Relaxed structures from a DFT study of the reaction Cl* + H* → HCl(g) (recombinative desorption) at neighbouring atoms of two dimers in one row (Si-Cl and Si-H) on otherwise H-covered Si(001)-2×1, with one As atom as the first atom's partner in its dimer

They can include metastable forms and reference structures, such as a clean host or a free molecule. Learned potentials proposed many of the starting structures, and made any amorphous part.

A slab (AsClH46Si111), relaxed in r2SCAN+rVV10 with the first 64 atoms held:
159
Lattice="15.3748 0 0 0 15.3748 0 0 0 25" pbc="T T F"
H 1.922 0.789 6
H 5.766 0.789 6
H 9.609 0.789 6
H 13.453 0.789 6
H 1.922 3.055 6
H 5.766 3.055 6
H 9.609 3.055 6
H 13.453 3.055 6
H 1.922 4.633 6
H 5.766 4.633 6
H 9.609 4.633 6
H 13.453 4.633 6
H 1.922 6.899 6
H 5.766 6.899 6
H 9.609 6.899 6
H 13.453 6.899 6
H 1.922 8.476 6
H 5.766 8.476 6
H 9.609 8.476 6
H 13.453 8.476 6
H 1.922 10.742 6
H 5.766 10.742 6
H 9.609 10.742 6
H 13.453 10.742 6
H 1.922 12.32 6
H 5.766 12.32 6
H 9.609 12.32 6
H 13.453 12.32 6
H 1.922 14.586 6
H 5.766 14.586 6
H 9.609 14.586 6
H 13.453 14.586 6
Si 1.922 1.922 6.968
Si 5.766 1.922 6.968
Si 9.609 1.922 6.968
Si 13.453 1.922 6.968
Si 1.922 5.766 6.968
Si 5.766 5.766 6.968
Si 9.609 5.766 6.968
Si 13.453 5.766 6.968
Si 1.922 9.609 6.968
Si 5.766 9.609 6.968
Si 9.609 9.609 6.968
Si 13.453 9.609 6.968
Si 1.922 13.453 6.968
Si 5.766 13.453 6.968
Si 9.609 13.453 6.968
Si 13.453 13.453 6.968
Si 0 1.922 8.327
Si 3.844 1.922 8.327
Si 7.687 1.922 8.327
Si 11.531 1.922 8.327
Si 0 5.766 8.327
Si 3.844 5.766 8.327
Si 7.687 5.766 8.327
Si 11.531 5.766 8.327
Si 0 9.609 8.327
Si 3.844 9.609 8.327
Si 7.687 9.609 8.327
Si 11.531 9.609 8.327
Si 0 13.453 8.327
Si 3.844 13.453 8.327
Si 7.687 13.453 8.327
Si 11.531 13.453 8.327
Si 3.879 0 9.685
Si 7.657 0 9.686
Si 11.565 0 9.685
Si 15.343 0 9.684
Si 3.876 3.844 9.685
Si 7.652 3.843 9.682
Si 11.566 3.843 9.683
Si 15.339 3.846 9.688
Si 3.875 7.687 9.684
Si 7.649 7.687 9.678
Si 11.568 7.687 9.68
Si 15.345 7.688 9.682
Si 3.876 11.53 9.685
Si 7.652 11.532 9.682
Si 11.566 11.532 9.683
Si 15.339 11.529 9.688
Si 9.61 3.835 10.949
Si 9.606 7.687 10.94
Si 9.61 11.539 10.949
Si 1.923 0 10.959
Si 9.612 0 10.962
Si 1.921 3.845 10.96
Si 1.922 7.687 10.961
Si 1.921 11.53 10.96
Si 5.768 0 11.129
Si 13.454 0 11.126
Si 5.766 3.844 11.128
Si 13.448 3.85 11.135
Si 5.765 7.687 11.125
Si 13.458 7.687 11.122
Si 5.766 11.531 11.129
Si 13.448 11.525 11.135
Si 9.609 5.766 12.247
Si 9.609 9.609 12.247
Si 1.924 1.922 12.274
Si 9.612 1.923 12.277
Si 1.922 5.766 12.278
Si 1.922 9.608 12.278
Si 1.923 13.453 12.275
Si 9.612 13.452 12.277
Si 5.769 1.923 12.532
Si 13.454 1.923 12.529
Si 5.766 5.77 12.529
Si 13.448 5.78 12.538
Si 5.766 9.605 12.529
Si 13.448 9.595 12.538
Si 5.769 13.452 12.532
Si 13.454 13.452 12.529
Si 0.111 1.922 13.768
Si 3.735 1.922 13.769
Si 7.801 1.925 13.773
Si 11.425 1.932 13.771
Si 0.109 5.769 13.773
Si 3.736 5.767 13.773
Si 7.813 5.752 13.751
Si 11.393 5.81 13.751
Si 0.109 9.606 13.773
Si 3.736 9.608 13.773
Si 7.813 9.623 13.751
Si 11.393 9.564 13.751
Si 7.801 13.449 13.772
Si 11.425 13.442 13.77
Si 0.111 13.452 13.768
Si 3.735 13.452 13.769
Si 8.482 7.688 14.916
Si 0.719 0 14.987
Si 3.127 0 14.988
Si 8.409 0 14.989
Si 10.818 0 14.988
Si 0.718 3.844 14.989
Si 3.127 3.844 14.99
Si 8.419 3.846 14.993
Si 10.826 3.872 14.983
Si 0.723 7.687 14.995
Si 3.131 7.687 14.996
Si 0.718 11.53 14.989
Si 3.127 11.531 14.99
Si 8.418 11.529 14.993
Si 10.826 11.503 14.982
As 10.924 7.687 15.196
H 0.183 0 16.381
H 3.662 0.001 16.382
H 7.876 -0.001 16.383
H 11.352 0 16.382
H 0.182 3.841 16.382
H 3.662 3.843 16.383
H 7.874 3.863 16.382
H 11.367 3.879 16.374
H 0.185 7.687 16.388
H 3.669 7.688 16.388
H 0.182 11.532 16.383
H 3.662 11.532 16.383
H 7.874 11.512 16.382
H 11.366 11.496 16.373
Cl 7.709 7.687 16.852

A slab (AsH45Si111), relaxed in r2SCAN+rVV10 with the first 64 atoms held:
157
Lattice="15.3748 0 0 0 15.3748 0 0 0 25" pbc="T T F"
H 1.922 0.789 6
H 5.766 0.789 6
H 9.609 0.789 6
H 13.453 0.789 6
H 1.922 3.055 6
H 5.766 3.055 6
H 9.609 3.055 6
H 13.453 3.055 6
H 1.922 4.633 6
H 5.766 4.633 6
H 9.609 4.633 6
H 13.453 4.633 6
H 1.922 6.899 6
H 5.766 6.899 6
H 9.609 6.899 6
H 13.453 6.899 6
H 1.922 8.476 6
H 5.766 8.476 6
H 9.609 8.476 6
H 13.453 8.476 6
H 1.922 10.742 6
H 5.766 10.742 6
H 9.609 10.742 6
H 13.453 10.742 6
H 1.922 12.32 6
H 5.766 12.32 6
H 9.609 12.32 6
H 13.453 12.32 6
H 1.922 14.586 6
H 5.766 14.586 6
H 9.609 14.586 6
H 13.453 14.586 6
Si 1.922 1.922 6.968
Si 5.766 1.922 6.968
Si 9.609 1.922 6.968
Si 13.453 1.922 6.968
Si 1.922 5.766 6.968
Si 5.766 5.766 6.968
Si 9.609 5.766 6.968
Si 13.453 5.766 6.968
Si 1.922 9.609 6.968
Si 5.766 9.609 6.968
Si 9.609 9.609 6.968
Si 13.453 9.609 6.968
Si 1.922 13.453 6.968
Si 5.766 13.453 6.968
Si 9.609 13.453 6.968
Si 13.453 13.453 6.968
Si 0 1.922 8.327
Si 3.844 1.922 8.327
Si 7.687 1.922 8.327
Si 11.531 1.922 8.327
Si 0 5.766 8.327
Si 3.844 5.766 8.327
Si 7.687 5.766 8.327
Si 11.531 5.766 8.327
Si 0 9.609 8.327
Si 3.844 9.609 8.327
Si 7.687 9.609 8.327
Si 11.531 9.609 8.327
Si 0 13.453 8.327
Si 3.844 13.453 8.327
Si 7.687 13.453 8.327
Si 11.531 13.453 8.327
Si 3.878 0 9.684
Si 7.657 0 9.685
Si 11.567 0 9.683
Si 15.344 0 9.683
Si 3.877 3.844 9.685
Si 7.653 3.843 9.682
Si 11.568 3.843 9.681
Si 15.34 3.845 9.686
Si 3.875 7.688 9.685
Si 7.65 7.688 9.68
Si 11.563 7.689 9.684
Si 15.344 7.687 9.682
Si 3.876 11.53 9.685
Si 7.653 11.532 9.684
Si 11.563 11.53 9.686
Si 15.338 11.529 9.687
Si 9.613 3.834 10.947
Si 1.923 0 10.958
Si 9.614 0.002 10.958
Si 1.922 3.845 10.959
Si 1.921 7.687 10.959
Si 9.602 7.689 10.952
Si 1.92 11.53 10.959
Si 9.606 11.535 10.959
Si 5.767 0.002 11.126
Si 13.456 0.001 11.124
Si 5.767 3.844 11.127
Si 13.45 3.848 11.132
Si 5.765 7.687 11.126
Si 13.456 7.687 11.121
Si 5.766 11.53 11.129
Si 13.448 11.526 11.134
Si 9.608 5.762 12.249
Si 1.924 1.922 12.274
Si 9.614 1.923 12.273
Si 1.921 5.766 12.276
Si 1.918 9.609 12.276
Si 9.606 9.61 12.273
Si 1.923 13.453 12.274
Si 9.616 13.453 12.275
Si 5.769 1.923 12.53
Si 13.455 1.922 12.527
Si 5.766 5.769 12.528
Si 13.448 5.776 12.534
Si 5.76 9.605 12.53
Si 13.449 9.596 12.536
Si 5.763 13.454 12.526
Si 13.456 13.454 12.526
Si 11.397 5.805 13.747
Si 0.111 1.922 13.767
Si 3.736 1.922 13.768
Si 7.803 1.925 13.767
Si 11.426 1.931 13.767
Si 0.108 5.768 13.772
Si 3.735 5.766 13.77
Si 7.809 5.751 13.752
Si 0.108 9.606 13.773
Si 3.73 9.608 13.771
Si 7.788 9.615 13.778
Si 11.404 9.564 13.758
Si 11.43 13.447 13.767
Si 0.111 13.453 13.767
Si 3.734 13.453 13.769
Si 7.794 13.463 13.762
Si 8.501 7.679 14.892
Si 8.437 11.541 14.934
Si 0.718 0 14.987
Si 3.126 0.001 14.988
Si 8.411 0.005 14.986
Si 10.819 0.001 14.986
Si 0.717 3.844 14.988
Si 3.126 3.844 14.988
Si 8.419 3.842 14.987
Si 10.826 3.869 14.979
Si 0.719 7.686 14.994
Si 3.127 7.686 14.992
Si 0.716 11.531 14.988
Si 3.124 11.532 14.989
Si 10.836 11.507 14.978
As 10.93 7.681 15.195
H 0.182 0 16.381
H 3.662 0.001 16.382
H 7.874 0.002 16.379
H 11.352 0.001 16.381
H 0.183 3.841 16.382
H 3.661 3.844 16.382
H 7.877 3.853 16.378
H 11.366 3.875 16.371
H 0.184 7.686 16.387
H 3.666 7.688 16.384
H 0.181 11.534 16.382
H 3.659 11.531 16.383
H 11.367 11.511 16.372

A slab (AsH45Si111), relaxed in r2SCAN+rVV10 with the first 64 atoms held:
157
Lattice="15.3748 0 0 0 15.3748 0 0 0 25" pbc="T T F"
H 1.922 0.789 6
H 5.766 0.789 6
H 9.609 0.789 6
H 13.453 0.789 6
H 1.922 3.055 6
H 5.766 3.055 6
H 9.609 3.055 6
H 13.453 3.055 6
H 1.922 4.633 6
H 5.766 4.633 6
H 9.609 4.633 6
H 13.453 4.633 6
H 1.922 6.899 6
H 5.766 6.899 6
H 9.609 6.899 6
H 13.453 6.899 6
H 1.922 8.476 6
H 5.766 8.476 6
H 9.609 8.476 6
H 13.453 8.476 6
H 1.922 10.742 6
H 5.766 10.742 6
H 9.609 10.742 6
H 13.453 10.742 6
H 1.922 12.32 6
H 5.766 12.32 6
H 9.609 12.32 6
H 13.453 12.32 6
H 1.922 14.586 6
H 5.766 14.586 6
H 9.609 14.586 6
H 13.453 14.586 6
Si 1.922 1.922 6.968
Si 5.766 1.922 6.968
Si 9.609 1.922 6.968
Si 13.453 1.922 6.968
Si 1.922 5.766 6.968
Si 5.766 5.766 6.968
Si 9.609 5.766 6.968
Si 13.453 5.766 6.968
Si 1.922 9.609 6.968
Si 5.766 9.609 6.968
Si 9.609 9.609 6.968
Si 13.453 9.609 6.968
Si 1.922 13.453 6.968
Si 5.766 13.453 6.968
Si 9.609 13.453 6.968
Si 13.453 13.453 6.968
Si 0 1.922 8.327
Si 3.844 1.922 8.327
Si 7.687 1.922 8.327
Si 11.531 1.922 8.327
Si 0 5.766 8.327
Si 3.844 5.766 8.327
Si 7.687 5.766 8.327
Si 11.531 5.766 8.327
Si 0 9.609 8.327
Si 3.844 9.609 8.327
Si 7.687 9.609 8.327
Si 11.531 9.609 8.327
Si 0 13.453 8.327
Si 3.844 13.453 8.327
Si 7.687 13.453 8.327
Si 11.531 13.453 8.327
Si 3.883 0 9.688
Si 7.657 0 9.687
Si 11.566 0.002 9.683
Si 15.343 0 9.685
Si 3.873 3.844 9.681
Si 7.65 3.842 9.677
Si 11.575 3.842 9.676
Si 15.342 3.845 9.685
Si 3.88 7.691 9.686
Si 7.655 7.689 9.681
Si 11.576 7.689 9.676
Si 15.348 7.689 9.681
Si 3.871 11.532 9.686
Si 7.641 11.53 9.685
Si 11.547 11.523 9.698
Si 15.332 11.529 9.689
Si 9.614 3.809 10.93
Si 9.619 7.689 10.938
Si 1.925 -0.001 10.957
Si 1.922 3.844 10.96
Si 1.925 7.692 10.961
Si 1.915 11.535 10.959
Si 9.581 11.523 10.976
Si 9.614 15.36 10.957
Si 5.762 3.839 11.118
Si 13.453 3.845 11.131
Si 5.773 7.706 11.129
Si 13.462 7.696 11.122
Si 5.756 11.545 11.131
Si 13.441 11.53 11.139
Si 5.773 15.37 11.136
Si 13.454 15.37 11.126
Si 9.633 5.745 12.209
Si 1.925 1.921 12.273
Si 9.614 1.91 12.272
Si 1.925 5.768 12.274
Si 1.919 9.614 12.276
Si 9.599 9.578 12.302
Si 9.596 13.449 12.283
Si 1.923 13.455 12.278
Si 5.771 1.927 12.53
Si 13.456 1.919 12.526
Si 5.749 5.773 12.502
Si 13.464 5.781 12.525
Si 5.766 9.626 12.54
Si 13.449 9.602 12.545
Si 13.44 13.453 12.538
Si 5.792 13.456 12.551
Si 7.801 5.742 13.698
Si 11.411 5.795 13.726
Si 0.112 1.921 13.766
Si 3.737 1.922 13.767
Si 7.804 1.935 13.769
Si 11.428 1.92 13.765
Si 0.116 5.771 13.773
Si 3.735 5.769 13.772
Si 0.11 9.613 13.777
Si 3.73 9.621 13.773
Si 11.406 9.624 13.775
Si 7.822 13.405 13.801
Si 11.406 13.427 13.773
Si 0.105 13.455 13.766
Si 3.742 13.454 13.766
Si 7.757 9.829 13.855
Si 8.612 7.787 14.464
Si 0.72 0 14.987
Si 3.128 -0.001 14.987
Si 0.72 3.843 14.987
Si 3.128 3.843 14.987
Si 8.441 3.865 14.981
Si 10.844 3.869 14.97
Si 0.726 7.691 14.993
Si 3.134 7.695 14.99
Si 0.716 11.539 14.992
Si 3.124 11.541 14.995
Si 10.743 11.526 15.019
Si 8.396 15.372 14.978
Si 10.806 15.367 14.983
As 10.901 7.691 15.151
Si 8.318 11.61 15.289
H 0.184 0.004 16.38
H 3.663 0.004 16.381
H 7.875 0.02 16.378
H 11.345 0.004 16.376
H 0.186 3.845 16.381
H 3.663 3.847 16.381
H 7.886 3.914 16.365
H 11.378 3.892 16.364
H 0.193 7.685 16.388
H 3.672 7.69 16.382
H 0.177 11.537 16.385
H 3.66 11.535 16.387
H 11.42 11.52 16.352
